Relaxed crystal structures

Zr5AgPb3 (P63/mcm), relaxed in r2SCAN:
{"group": "P6_3/mcm", "cell": {"a": 8.84, "c": 5.97}, "sites": [["Zr", "4d", "1/3", "2/3", 0], ["Zr", "6g", 0.2796, 0, 0.25], ["Ag", "2b", 0, 0, 0], ["Pb", "6g", 0.6219, 0, 0.25]]}

Zr5Sn3Ge (P63/mcm), relaxed in r2SCAN:
{"group": "P6_3/mcm", "cell": {"a": 8.701, "c": 5.898}, "sites": [["Zr", "4d", "1/3", "2/3", 0], ["Zr", "6g", 0.2622, 0, 0.25], ["Ge", "2b", 0, 0, 0], ["Sn", "6g", 0.6063, 0, 0.25]]}

Sn (I41/amd), no spin, relaxed in r2SCAN:
{"group": "I4_1/amd", "origin": 1, "cell": {"a": 5.881, "c": 3.19}, "sites": [["Sn", "4a", 0, 0, 0]]}

Zr5Sn3Sb (P63/mcm), relaxed in r2SCAN:
{"group": "P6_3/mcm", "cell": {"a": 8.81, "c": 5.999}, "sites": [["Zr", "4d", "1/3", "2/3", 0], ["Zr", "6g", 0.2788, 0, 0.25], ["Sb", "2b", 0, 0, 0], ["Sn", "6g", 0.6103, 0, 0.25]]}

Zr5SnSb3 (P63/mcm), relaxed in r2SCAN:
{"group": "P6_3/mcm", "cell": {"a": 8.818, "c": 5.914}, "sites": [["Zr", "4d", "1/3", "2/3", 0], ["Zr", "6g", 0.2813, 0, 0.25], ["Sn", "2b", 0, 0, 0], ["Sb", "6g", 0.612, 0, 0.25]]}

Zr5SnSb3 (Cmcm), relaxed in r2SCAN:
{"group": "Cmcm", "cell": {"a": 15.299, "b": 8.78, "c": 5.968}, "sites": [["Zr", "8e", 0.3338, 0, 0], ["Zr", "4c", 0, 0.2778, 0.25], ["Zr", "8g", 0.1406, 0.8604, 0.25], ["Sb", "4a", 0, 0, 0], ["Sn", "4c", 0, 0.6103, 0.25], ["Sb", "8g", 0.3052, 0.6953, 0.25]]}

Zr10Sn6Sb (P-31m), no spin, relaxed in r2SCAN:
{"group": "P-31m", "cell": {"a": 8.656, "c": 5.939}, "sites": [["Zr", "2c", "1/3", "2/3", 0], ["Zr", "2d", "1/3", "2/3", 0.5], ["Zr", "6k", 0.2658, 0, 0.2705], ["Sb", "1a", 0, 0, 0], ["Sn", "6k", 0.6107, 0, 0.2444]]}

Zr5SnSb3 (Amm2), relaxed in r2SCAN:
{"group": "Amm2", "cell": {"a": 5.968, "b": 15.23, "c": 8.819}, "sites": [["Zr", "8f", 0.2488, 0.3329, 0], ["Zr", "2a", 0, 0, 0.2818], ["Zr", "4d", 0, 0.1397, 0.8589], ["Zr", "2b", 0.5, 0, 0.7204], ["Zr", "4e", 0.5, 0.1392, 0.1388], ["Sb", "2a", 0, 0, 0.6107], ["Sn", "4d", 0, 0.3062, 0.6936], ["Sb", "2b", 0.5, 0, 0.3901], ["Sb", "4e", 0.5, 0.3039, 0.3043], ["Sb", "4c", 0.2487, 0, 0.0005]]}

Zr5Sn3Sb (Cmcm), relaxed in r2SCAN:
{"group": "Cmcm", "cell": {"a": 15.231, "b": 8.833, "c": 5.946}, "sites": [["Zr", "8e", 0.3338, 0, 0], ["Zr", "4c", 0, 0.2814, 0.25], ["Zr", "8g", 0.1398, 0.8595, 0.25], ["Sn", "4a", 0, 0, 0], ["Sb", "4c", 0, 0.6126, 0.25], ["Sn", "8g", 0.3062, 0.6934, 0.25]]}
